Relaxed point defects in Zr2ScN (P63/mmc)

Each is one defect in a periodic cell, named by the atoms that it adds and removes. Nearby atoms may have rearranged, and its site needn't be the most stable one. Unless it was free, the lattice is the bulk crystal's, which may come from another functional.

One N vacancy (N17Sc18Zr36), relaxed in PBEsol:
71
Lattice="-9.7279 0 0 4.864 -8.4246 0 0 0 15.6688" pbc="T T T"
N -3.236 -5.605 0
N 0 -5.616 0.011
N 3.236 -5.605 0
N -1.628 -2.82 0
N 1.628 -2.82 0
N -6.472 0 0
N -3.256 0 0
Zr -4.864 -4.689 1.246
Zr -6.493 -1.868 1.246
Zr -3.235 -1.868 1.246
Zr -3.207 -7.468 1.283
Zr 0 -7.489 1.268
Zr 3.207 -7.468 1.283
Zr -1.621 -4.68 1.268
Zr 1.621 -4.68 1.268
Zr 0 -1.914 1.283
Sc -1.627 -6.556 3.899
Sc 1.627 -6.556 3.899
Sc -4.864 -6.55 3.915
Sc -6.481 -3.742 3.918
Sc -3.247 -3.742 3.918
Sc 0 -3.737 3.899
Sc -8.104 -0.938 3.915
Sc -4.864 -0.941 3.918
Sc -1.624 -0.938 3.915
Zr -3.243 -7.489 6.569
Zr 0 -7.489 6.568
Zr 3.243 -7.489 6.569
Zr -4.864 -4.68 6.573
Zr -1.622 -4.68 6.568
Zr 1.622 -4.68 6.568
Zr -6.485 -1.873 6.573
Zr -3.243 -1.873 6.573
Zr 0 -1.871 6.569
N -3.243 -5.617 7.834
N 0 -5.616 7.83
N 3.243 -5.617 7.834
N -4.864 -2.808 7.838
N -1.621 -2.807 7.834
N 1.621 -2.807 7.834
N -6.486 0 7.834
N -3.242 0 7.834
N 0 0 7.834
Zr -4.864 -6.553 9.1
Zr -1.621 -6.552 9.096
Zr 1.621 -6.552 9.096
Zr -6.486 -3.745 9.101
Zr -3.242 -3.745 9.101
Zr 0 -3.745 9.096
Zr -8.107 -0.936 9.1
Zr -4.864 -0.935 9.101
Zr -1.621 -0.936 9.1
Sc -3.24 -7.487 11.754
Sc 0 -7.484 11.751
Sc 3.24 -7.487 11.754
Sc -4.864 -4.687 11.77
Sc -1.617 -4.683 11.751
Sc 1.617 -4.683 11.751
Sc -6.491 -1.869 11.77
Sc -3.237 -1.869 11.77
Sc 0 -1.875 11.754
Zr -1.629 -6.557 14.422
Zr 1.629 -6.557 14.422
Zr -4.864 -6.511 14.386
Zr -6.485 -3.744 14.401
Zr -3.243 -3.744 14.401
Zr 0 -3.736 14.422
Zr -8.071 -0.957 14.386
Zr -1.657 -0.957 14.386
Zr -4.864 -0.936 14.401
N -4.864 -2.808 15.658
